Relaxed point defects in BiCs3Te3 (P213)

Each is one defect in a periodic cell, named by the atoms that it adds and removes. Nearby atoms may have rearranged, and its site needn't be the most stable one. Unless it was free, the lattice is the bulk crystal's, which may come from another functional.

Te in place of one Cs atom (Bi8Cs23Te25, charge +2, atomic moments summing to 0.6 μB), relaxed in r2SCAN+rVV10:
56
Lattice="11.1216 11.1216 0 11.1216 0 -11.1216 0 11.1216 -11.1216" pbc="T T T"
Cs 11.76 11.736 -21.535
Te 21.022 19.61 -20.68
Bi 18.543 19.816 -19.288
Bi 14.237 14.162 -19.182
Te 17.875 16.987 -18.521
Te 11.476 13.942 -18.348
Cs 11.883 10.268 -17.558
Cs 21.585 17.522 -17.547
Te 8.274 9.614 -16.728
Te 14.412 17.96 -16.388
Cs 16.019 10.461 -15.922
Cs 15.871 21.555 -15.923
Te 17.35 17.615 -15.624
Te 16.807 14.225 -15.422
Bi 19.635 13.963 -14.883
Cs 12.997 14.54 -14.713
Te 8.858 5.71 -14.285
Bi 8.693 13.564 -14.142
Te 12.723 10.789 -13.898
Te 9.64 16.285 -13.846
Bi 13.563 8.048 -13.559
Bi 13.75 18.639 -13.601
Te 5.435 7.957 -12.959
Cs 9.228 9.32 -12.988
Te 16.279 8.341 -12.616
Te 19.76 12.742 -12.323
Cs 4.749 11.74 -11.986
Cs 15.938 12.023 -12.022
Cs 17.405 15.688 -11.731
Cs 6.415 16.046 -11.568
Te 8.358 12.718 -11.395
Te 13.971 3.886 -10.821
Te 13.875 15.222 -10.692
Cs 10.292 4.748 -10.552
Cs 11.921 11.89 -10.345
Cs 10.269 15.865 -10.149
Te 10.853 8.337 -9.561
Cs 14.594 7.503 -9.219
Cs 3.757 7.536 -9.052
Bi 8.109 8.659 -8.706
Te 15.276 11.59 -8.356
Te 7.271 5.916 -8.33
Te 3.955 11.397 -8.341
Bi 14.311 14.303 -7.968
Cs 7.507 13.007 -7.672
Cs 7.634 2.054 -7.349
Te 11.598 13.928 -6.996
Cs 12.098 10.278 -6.387
Cs 10.589 6.356 -6.232
Te 8.411 9.62 -5.999
Te 2.802 7.161 -5.169
Cs 6.468 6.432 -4.678
Te 5.955 2.804 -3.855
Cs 2.103 3.647 -3.534
Te 12.676 10.142 -2.613
Cs 8.984 9.011 -2.15

Te in place of one Cs atom (Bi8Cs23Te25, charge -2, atomic moments summing to 0.6 μB), relaxed in r2SCAN+rVV10:
56
Lattice="11.1216 11.1216 0 11.1216 0 -11.1216 0 11.1216 -11.1216" pbc="T T T"
Cs 11.958 11.905 -21.434
Te 18.283 18.099 -19.985
Bi 19.645 20.712 -19.767
Bi 14.346 14.201 -19.299
Te 16.603 16.101 -18.514
Te 11.55 13.958 -18.068
Cs 12.22 10.345 -17.507
Cs 20.925 17.447 -17.274
Te 8.634 9.96 -16.898
Te 13.828 18.269 -16.061
Cs 15.915 10.331 -15.922
Cs 16.166 21.191 -15.932
Te 17.303 13.708 -15.019
Cs 13.323 14.687 -14.698
Bi 8.711 13.521 -14.274
Bi 19.972 13.408 -14.013
Te 9.56 16.267 -13.889
Te 12.619 10.665 -13.795
Te 9.758 5.025 -13.745
Bi 13.469 7.896 -13.553
Bi 13.438 19.245 -13.398
Cs 9.024 8.979 -13.14
Te 16.198 8.21 -12.665
Te 5.053 8.402 -12.485
Cs 17.455 16.059 -12.053
Cs 4.676 12.032 -11.99
Cs 15.859 11.907 -11.874
Cs 6.264 15.827 -11.646
Te 8.402 12.593 -11.539
Te 19.487 12.566 -11.257
Te 13.804 4.108 -10.899
Te 13.934 15.156 -10.719
Cs 11.875 11.869 -10.329
Cs 10.231 15.902 -10.221
Cs 10.228 4.663 -10.094
Te 10.603 8.398 -9.568
Te 11.019 19.532 -9.502
Cs 14.501 7.62 -9.137
Cs 3.563 7.541 -9.021
Bi 7.889 8.734 -8.59
Te 7.023 5.983 -8.356
Te 4.297 11.388 -8.366
Te 15.177 11.616 -8.174
Bi 14.234 14.341 -7.955
Cs 7.692 12.981 -7.478
Cs 7.594 2.234 -7.441
Te 11.486 14.012 -7.095
Cs 11.99 10.298 -6.366
Cs 10.41 6.294 -6.262
Te 8.331 9.5 -5.832
Te 2.587 7.013 -5.183
Cs 6.314 6.355 -4.679
Te 5.949 2.699 -3.993
Cs 2.07 3.484 -3.63
Te 12.582 10.861 -2.751
Cs 9.096 9.034 -1.853

Te in place of one Bi atom (Bi7Cs24Te25, charge +1), relaxed in r2SCAN+rVV10:
56
Lattice="11.1216 11.1216 0 11.1216 0 -11.1216 0 11.1216 -11.1216" pbc="T T T"
Cs 11.83 11.828 -21.529
Bi 19.113 19.837 -19.848
Te 18.183 17.119 -19.467
Te 14.219 14.217 -19.161
Te 11.666 13.935 -18.173
Cs 11.986 10.189 -17.546
Cs 21.473 17.429 -17.428
Te 8.337 9.654 -17.129
Te 13.881 18.188 -16.26
Cs 15.959 10.375 -15.889
Cs 15.944 21.483 -15.94
Cs 17.571 17.572 -15.795
Te 17.116 13.893 -15.182
Cs 13.218 14.705 -14.575
Bi 8.678 13.506 -14.268
Bi 19.842 13.53 -14.269
Te 9.653 5.13 -13.908
Te 12.606 10.723 -13.91
Te 9.638 16.221 -13.947
Bi 13.492 7.987 -13.568
Bi 13.517 19.102 -13.532
Cs 9.105 9.087 -13.151
Te 5.115 8.328 -12.592
Te 16.207 8.292 -12.605
Cs 4.702 11.978 -12.055
Cs 15.813 11.976 -11.987
Cs 17.437 15.934 -11.884
Cs 6.362 15.953 -11.865
Te 8.333 12.61 -11.537
Te 19.474 12.617 -11.542
Te 13.918 15.144 -10.717
Te 13.934 4.067 -10.598
Cs 11.854 11.854 -10.384
Cs 10.186 4.685 -10.258
Cs 10.255 15.801 -10.262
Te 10.738 8.332 -9.632
Te 10.724 19.461 -9.629
Cs 3.507 7.468 -9.102
Cs 14.684 7.667 -9.04
Bi 7.995 8.671 -8.761
Te 7.073 5.951 -8.35
Te 15.155 11.541 -8.328
Te 4.082 11.662 -8.321
Bi 14.271 14.273 -7.98
Cs 7.475 2.03 -7.606
Cs 7.673 13.215 -7.554
Te 11.541 13.914 -7.092
Cs 11.981 10.259 -6.432
Cs 10.371 6.348 -6.293
Te 8.293 9.637 -6.049
Te 2.77 7.077 -5.174
Cs 6.431 6.44 -4.69
Te 5.947 2.778 -4.046
Cs 2.03 3.527 -3.642
Te 12.617 10.713 -2.775
Cs 9.095 9.079 -2.035

Cs in place of one Te atom (Bi8Cs25Te23, charge +1), loosely relaxed in r2SCAN+rVV10:
56
Lattice="11.1216 11.1216 0 11.1216 0 -11.1216 0 11.1216 -11.1216" pbc="T T T"
Cs 11.916 11.909 -21.573
Bi 19.121 19.884 -19.903
Bi 15.699 14.756 -19.725
Te 18.228 17.085 -19.734
Te 14.885 11.915 -19.167
Cs 12.53 14.627 -17.926
Cs 21.452 17.397 -17.564
Cs 11.953 10.128 -17.52
Te 8.303 9.661 -17.151
Te 13.747 18.008 -16.21
Cs 15.905 10.359 -15.953
Cs 17.487 17.488 -16.032
Cs 15.856 21.339 -15.936
Te 17.15 13.829 -15.15
Bi 8.476 13.053 -14.354
Te 9.747 15.647 -14.353
Bi 19.853 13.548 -14.206
Cs 13.478 14.688 -14.065
Te 9.557 5.19 -14.019
Te 12.625 10.759 -13.91
Bi 13.531 8.003 -13.55
Bi 13.429 19.038 -13.482
Cs 9.095 9.028 -13.181
Te 16.266 8.292 -12.67
Te 5.04 8.281 -12.644
Cs 6.251 15.808 -12.039
Cs 15.868 11.922 -11.91
Cs 17.411 15.971 -11.884
Cs 4.605 11.982 -11.769
Te 8.273 12.485 -11.539
Te 19.515 12.728 -11.425
Te 13.771 4.217 -10.719
Cs 10.145 4.881 -10.465
Cs 10.239 15.79 -10.497
Cs 11.82 11.921 -10.394
Te 14.005 15.2 -10.443
Te 10.741 19.498 -9.663
Te 10.646 8.413 -9.578
Cs 14.64 7.641 -9.128
Cs 3.584 7.669 -9.028
Bi 7.911 8.723 -8.7
Te 7.11 5.957 -8.351
Te 15.03 11.42 -8.287
Bi 14.214 14.151 -7.765
Cs 7.228 1.992 -7.62
Cs 7.727 13.007 -7.558
Te 11.45 13.877 -7.036
Cs 11.928 10.232 -6.396
Cs 10.215 6.579 -6.24
Te 8.226 9.586 -5.944
Te 2.714 7.053 -5.154
Cs 6.376 6.292 -4.673
Te 5.773 2.602 -4.059
Cs 1.972 3.533 -3.501
Te 12.554 10.638 -2.732
Cs 8.988 9.211 -1.973

Cs in place of one Te atom (Bi8Cs25Te23, charge +3), loosely relaxed in r2SCAN+rVV10:
56
Lattice="11.1216 11.1216 0 11.1216 0 -11.1216 0 11.1216 -11.1216" pbc="T T T"
Cs 11.897 11.857 -21.542
Bi 18.92 19.827 -19.836
Te 18.01 16.933 -19.458
Bi 14.944 15.632 -19.166
Te 14.442 12.893 -18.5
Cs 12.243 9.667 -17.878
Cs 21.422 17.314 -17.463
Te 8.46 9.763 -17.227
Cs 10.861 13.021 -16.909
Te 14.038 18.094 -16.464
Cs 15.993 10.405 -16.107
Cs 15.958 21.418 -16.024
Cs 17.703 17.558 -15.748
Te 17.409 13.821 -15.106
Cs 13.721 14.69 -14.569
Te 9.764 15.534 -14.27
Te 12.614 10.72 -14.235
Bi 8.313 13.014 -14.054
Bi 20.062 13.58 -14.047
Te 9.774 5.224 -13.827
Bi 13.535 7.957 -13.784
Bi 13.623 18.953 -13.643
Cs 9.146 9.074 -13.087
Te 16.252 8.382 -12.887
Te 5.161 8.347 -12.665
Cs 15.862 12 -12.015
Cs 6.475 16.094 -11.973
Cs 17.503 15.962 -11.858
Cs 4.546 11.965 -11.609
Te 19.55 12.716 -11.299
Te 8.14 12.515 -11.245
Te 13.915 15.196 -10.804
Te 14.065 4.424 -10.735
Cs 11.842 11.903 -10.653
Cs 10.234 15.719 -10.479
Cs 10.372 4.763 -10.264
Te 10.401 19.397 -9.792
Te 10.807 8.39 -9.63
Cs 14.662 8.061 -9.419
Cs 3.768 7.304 -9.168
Bi 8.066 8.633 -8.793
Te 7.289 5.862 -8.358
Te 14.981 11.592 -8.367
Bi 14.094 14.322 -8.046
Cs 7.015 2.159 -7.58
Cs 7.589 13.084 -7.494
Te 11.374 13.895 -7.251
Cs 11.976 10.284 -6.426
Cs 10.469 6.439 -6.268
Te 8.321 9.541 -6.073
Te 2.875 6.859 -5.307
Cs 6.534 6.241 -4.705
Te 5.685 2.637 -3.783
Cs 1.953 3.401 -3.679
Te 12.66 10.538 -2.716
Cs 8.972 9.318 -2.164

Cs in place of one Te atom (Bi8Cs25Te23, charge -1), loosely relaxed in r2SCAN+rVV10:
56
Lattice="11.1216 11.1216 0 11.1216 0 -11.1216 0 11.1216 -11.1216" pbc="T T T"
Cs 11.924 11.817 -21.54
Bi 19.369 20.036 -20.002
Te 18.282 17.38 -19.605
Bi 14.214 14.03 -18.982
Cs 12.277 9.906 -17.805
Cs 21.519 17.448 -17.501
Te 8.554 9.975 -17.273
Cs 10.747 13.145 -16.465
Te 13.931 18.204 -16.361
Cs 16.063 10.404 -15.995
Cs 16.038 21.505 -16.022
Cs 17.621 17.641 -15.934
Te 17.134 13.966 -15.119
Bi 19.867 13.608 -14.233
Cs 13.57 15.047 -14.225
Te 12.692 10.872 -14.124
Te 9.817 16.003 -14.139
Te 9.598 5.258 -13.937
Bi 8.104 13.466 -13.846
Bi 13.532 8.084 -13.662
Bi 13.494 19.117 -13.627
Cs 9.13 9.276 -13.215
Te 5.108 8.318 -12.74
Te 16.232 8.333 -12.667
Cs 4.608 12.022 -12.047
Cs 15.829 11.993 -12.001
Cs 6.136 15.925 -11.817
Cs 17.486 16.011 -11.829
Te 19.514 12.628 -11.495
Te 8.164 12.223 -11.045
Te 13.831 3.973 -10.577
Cs 11.817 11.928 -10.504
Te 14.019 15.181 -10.52
Cs 10.186 15.663 -10.374
Cs 10.247 4.755 -10.345
Te 10.931 19.348 -9.777
Te 10.839 8.383 -9.707
Cs 14.657 7.475 -9.123
Cs 3.711 7.553 -9.147
Bi 8.114 8.915 -8.828
Te 7.205 6.101 -8.392
Te 4.078 11.332 -8.41
Te 15.032 11.378 -8.403
Bi 14.217 14.117 -7.78
Cs 7.053 2.189 -7.725
Cs 7.299 13.27 -7.569
Te 11.443 13.902 -7.018
Cs 11.998 10.274 -6.499
Cs 10.415 6.45 -6.37
Te 8.393 9.711 -6.042
Te 2.843 6.989 -5.179
Cs 6.535 6.37 -4.686
Te 5.511 2.846 -4.28
Cs 1.919 3.539 -3.456
Te 12.571 10.708 -2.843
Cs 9.15 8.972 -2.076

Cs in place of one Te atom (Bi8Cs25Te23, charge +2, atomic moments summing to 0.6 μB), relaxed in r2SCAN+rVV10:
56
Lattice="11.1216 11.1216 0 11.1216 0 -11.1216 0 11.1216 -11.1216" pbc="T T T"
Cs 11.859 11.96 -21.574
Bi 19.24 19.978 -19.962
Te 18.174 17.307 -19.541
Bi 14.934 15.246 -19.414
Te 14.253 12.582 -18.608
Cs 12.242 9.594 -17.75
Cs 21.472 17.347 -17.476
Te 8.532 9.862 -17.239
Cs 10.852 12.965 -16.845
Te 13.94 18.175 -16.252
Cs 16.003 10.36 -16.057
Cs 16.001 21.423 -15.989
Cs 17.64 17.598 -15.835
Te 17.322 13.846 -15.114
Cs 13.687 14.702 -14.608
Te 9.775 15.526 -14.268
Te 12.629 10.655 -14.152
Bi 8.304 13.015 -14.063
Bi 19.994 13.588 -14.091
Te 9.708 5.233 -13.88
Bi 13.598 7.899 -13.715
Bi 13.584 19.101 -13.509
Cs 9.127 9.065 -13.111
Te 16.305 8.355 -12.811
Te 5.192 8.398 -12.626
Cs 15.843 11.975 -12.025
Cs 6.405 16.012 -11.909
Cs 17.478 16.004 -11.874
Cs 4.506 11.957 -11.558
Te 19.482 12.72 -11.348
Te 8.141 12.534 -11.247
Te 13.934 4.309 -10.952
Te 13.91 15.167 -10.81
Cs 11.804 11.895 -10.615
Cs 10.219 15.802 -10.462
Cs 10.318 4.781 -10.306
Te 10.795 19.446 -9.821
Te 10.776 8.385 -9.621
Cs 14.673 7.893 -9.302
Cs 3.684 7.334 -9.183
Bi 8.039 8.635 -8.764
Te 14.977 11.558 -8.375
Te 7.226 5.873 -8.339
Bi 14.099 14.293 -8.05
Cs 7.019 2.127 -7.608
Cs 7.491 13.17 -7.527
Te 11.367 13.888 -7.256
Cs 11.986 10.302 -6.406
Cs 10.482 6.419 -6.314
Te 8.334 9.548 -6.045
Te 2.919 6.796 -5.243
Cs 6.572 6.25 -4.678
Te 5.691 2.66 -3.798
Cs 1.954 3.399 -3.658
Te 12.682 10.699 -2.747
Cs 9.085 9.278 -2.114

Cs in place of one Bi atom (Bi7Cs25Te24, charge -2), relaxed in r2SCAN+rVV10:
56
Lattice="11.1216 11.1216 0 11.1216 0 -11.1216 0 11.1216 -11.1216" pbc="T T T"
Cs 12.128 12.125 -21.245
Bi 19.019 19.752 -19.822
Te 18.145 16.991 -19.48
Cs 14.74 14.711 -18.646
Te 11.105 13.823 -17.799
Cs 12.058 10.256 -17.475
Cs 21.516 17.417 -17.44
Te 8.3 9.539 -17.111
Te 13.895 18.141 -16.384
Cs 15.934 21.516 -15.956
Cs 15.885 10.289 -15.949
Cs 17.558 17.558 -15.81
Te 16.99 13.896 -15.226
Bi 8.862 13.724 -14.564
Cs 12.993 14.581 -14.558
Bi 19.756 13.555 -14.36
Te 9.55 5.141 -13.941
Te 9.64 16.467 -13.911
Te 12.686 10.443 -13.748
Bi 13.548 19.011 -13.619
Bi 13.721 7.681 -13.388
Cs 9.105 9.09 -13.145
Te 5.132 8.293 -12.7
Te 16.461 8.335 -12.605
Cs 15.834 11.958 -12.038
Cs 4.77 12.051 -11.992
Cs 6.298 15.877 -11.953
Te 8.49 12.686 -11.811
Cs 17.427 15.927 -11.839
Te 19.565 12.649 -11.622
Te 13.827 4.448 -11.163
Te 13.892 15.14 -10.746
Cs 11.83 11.835 -10.415
Cs 10.212 15.831 -10.287
Cs 10.253 4.768 -10.185
Te 10.444 8.499 -9.554
Te 10.642 19.561 -9.596
Cs 14.554 7.696 -9.265
Cs 3.409 7.557 -9.131
Bi 7.679 8.868 -8.515
Te 4.483 11.076 -8.427
Te 15.145 11.524 -8.354
Te 6.884 6.066 -8.347
Bi 14.258 14.263 -8.002
Cs 7.573 1.984 -7.704
Cs 7.701 12.99 -7.668
Te 11.522 13.894 -7.105
Cs 10.285 6.299 -6.365
Cs 11.962 10.213 -6.415
Te 8.347 9.641 -5.774
Te 2.772 6.887 -5.068
Cs 6.442 6.44 -4.68
Te 6.061 2.765 -4.24
Cs 1.992 3.42 -3.561
Te 12.65 10.633 -2.682
Cs 9.13 9.122 -1.999

Cs in place of one Bi atom (Bi7Cs25Te24, charge -1, atomic moments summing to 0.5 μB), relaxed in r2SCAN+rVV10:
56
Lattice="11.1216 11.1216 0 11.1216 0 -11.1216 0 11.1216 -11.1216" pbc="T T T"
Cs 12.071 12.081 -21.297
Bi 19.03 19.756 -19.828
Te 18.142 16.995 -19.486
Cs 14.788 14.775 -18.585
Te 11.157 13.801 -17.819
Cs 12.045 10.215 -17.478
Cs 21.506 17.411 -17.437
Te 8.308 9.552 -17.12
Te 13.888 18.139 -16.379
Cs 15.936 21.507 -15.961
Cs 15.885 10.289 -15.931
Cs 17.567 17.563 -15.803
Te 16.997 13.886 -15.232
Bi 8.838 13.708 -14.54
Cs 13.003 14.615 -14.528
Bi 19.762 13.55 -14.349
Te 9.574 5.13 -13.931
Te 9.622 16.445 -13.912
Te 12.67 10.436 -13.745
Bi 13.542 19.02 -13.614
Bi 13.714 7.702 -13.407
Cs 9.087 9.081 -13.172
Te 5.124 8.301 -12.682
Te 16.446 8.335 -12.62
Cs 4.771 12.041 -12.054
Cs 15.836 11.955 -12.03
Cs 6.315 15.877 -11.958
Cs 17.423 15.929 -11.852
Te 8.488 12.673 -11.81
Te 19.556 12.643 -11.613
Te 13.809 4.451 -11.119
Te 13.898 15.144 -10.736
Cs 11.836 11.845 -10.411
Cs 10.22 15.833 -10.29
Cs 10.206 4.755 -10.188
Te 10.416 8.503 -9.576
Te 10.652 19.552 -9.598
Cs 14.61 7.733 -9.24
Cs 3.415 7.537 -9.136
Bi 7.69 8.841 -8.513
Te 4.475 11.128 -8.467
Te 15.144 11.527 -8.353
Te 6.895 6.055 -8.339
Bi 14.261 14.264 -7.996
Cs 7.564 1.974 -7.695
Cs 7.741 13.015 -7.636
Te 11.527 13.895 -7.106
Cs 10.291 6.303 -6.364
Cs 11.964 10.221 -6.412
Te 8.335 9.628 -5.786
Te 2.774 6.9 -5.073
Cs 6.437 6.435 -4.678
Te 6.051 2.768 -4.225
Cs 1.989 3.427 -3.583
Te 12.644 10.64 -2.694
Cs 9.127 9.118 -1.997

Bi in place of one Te atom (Bi9Cs24Te23, charge -1), relaxed in r2SCAN+rVV10:
56
Lattice="11.1216 11.1216 0 11.1216 0 -11.1216 0 11.1216 -11.1216" pbc="T T T"
Cs 11.899 11.86 -21.493
Bi 19.106 19.828 -19.843
Te 18.2 17.103 -19.489
Bi 14.139 14.199 -19.048
Bi 11.424 13.905 -18.098
Cs 12.035 10.239 -17.57
Cs 21.513 17.43 -17.44
Te 8.346 9.599 -17.113
Te 13.884 18.217 -16.267
Cs 15.905 10.369 -15.95
Cs 15.967 21.509 -15.944
Cs 17.543 17.545 -15.829
Te 17.086 13.879 -15.163
Cs 13.192 14.701 -14.63
Bi 19.827 13.535 -14.294
Bi 8.77 13.607 -14.347
Te 9.596 5.149 -13.936
Te 12.634 10.638 -13.867
Te 9.635 16.339 -13.887
Bi 13.572 7.92 -13.492
Bi 13.541 19.117 -13.544
Cs 9.104 9.083 -13.169
Te 5.156 8.323 -12.646
Te 16.3 8.324 -12.593
Cs 4.714 11.992 -11.982
Cs 15.822 11.974 -11.993
Cs 6.301 15.9 -11.872
Cs 17.456 15.936 -11.85
Te 8.402 12.627 -11.632
Te 19.482 12.63 -11.566
Te 13.916 4.004 -10.798
Te 13.937 15.179 -10.696
Cs 11.873 11.871 -10.38
Cs 10.297 4.7 -10.255
Cs 10.25 15.789 -10.24
Te 10.652 8.394 -9.62
Te 10.71 19.451 -9.638
Cs 14.591 7.409 -9.092
Cs 3.523 7.598 -9.105
Bi 7.92 8.757 -8.678
Te 4.083 11.398 -8.376
Te 7.041 6.014 -8.34
Te 15.188 11.529 -8.329
Bi 14.28 14.259 -7.963
Cs 7.593 2.043 -7.615
Cs 7.411 13.169 -7.643
Te 11.548 13.918 -7.05
Cs 11.991 10.256 -6.448
Cs 10.352 6.386 -6.29
Te 8.325 9.675 -5.957
Te 2.78 7.014 -5.109
Cs 6.449 6.46 -4.674
Te 6.016 2.783 -4.104
Cs 2.037 3.537 -3.487
Te 12.635 10.722 -2.799
Cs 9.111 9.106 -2.029

Bi in place of one Cs atom (Bi9Cs23Te24, charge +2), relaxed in r2SCAN+rVV10:
56
Lattice="11.1216 11.1216 0 11.1216 0 -11.1216 0 11.1216 -11.1216" pbc="T T T"
Cs 11.751 11.756 -21.608
Te 21.088 19.648 -20.669
Bi 18.518 19.719 -19.45
Bi 14.182 14.187 -19.179
Te 17.888 16.91 -18.862
Te 11.419 13.91 -18.341
Cs 21.589 17.442 -17.623
Cs 11.737 10.254 -17.525
Te 8.021 9.159 -16.662
Te 14.492 17.9 -16.451
Cs 16.011 10.59 -15.903
Cs 15.74 21.603 -15.917
Bi 17.565 17.575 -15.786
Te 16.9 14.505 -15.464
Bi 19.714 13.912 -14.846
Cs 13.006 14.544 -14.736
Te 9.163 5.575 -14.216
Bi 8.651 13.548 -14.179
Te 12.686 10.809 -13.906
Te 9.607 16.259 -13.886
Te 12.679 21.098 -13.702
Bi 13.54 8.064 -13.597
Bi 13.896 18.528 -13.639
Te 5.564 8.02 -13.074
Cs 9.26 9.261 -12.978
Te 16.247 8.357 -12.633
Te 19.654 12.68 -12.286
Cs 4.714 11.744 -11.983
Cs 15.882 12.051 -12
Cs 17.461 15.734 -11.755
Cs 6.346 16.008 -11.65
Te 8.334 12.696 -11.436
Te 13.916 3.896 -10.826
Te 13.903 15.234 -10.679
Cs 10.252 4.706 -10.498
Cs 11.898 11.895 -10.338
Cs 10.251 15.879 -10.19
Te 10.808 8.328 -9.553
Cs 14.532 7.485 -9.244
Cs 3.768 7.564 -9.064
Bi 8.061 8.638 -8.702
Te 15.247 11.565 -8.352
Te 7.23 5.892 -8.314
Te 3.899 11.423 -8.325
Bi 14.303 14.285 -7.957
Cs 7.501 13.009 -7.7
Cs 7.57 2.054 -7.334
Te 11.589 13.889 -6.996
Cs 12.053 10.236 -6.366
Cs 10.579 6.335 -6.236
Te 8.353 9.605 -5.997
Te 2.793 7.242 -5.226
Cs 6.438 6.441 -4.677
Te 5.9 2.791 -3.879
Cs 2.066 3.793 -3.546
Cs 8.981 8.973 -2.145
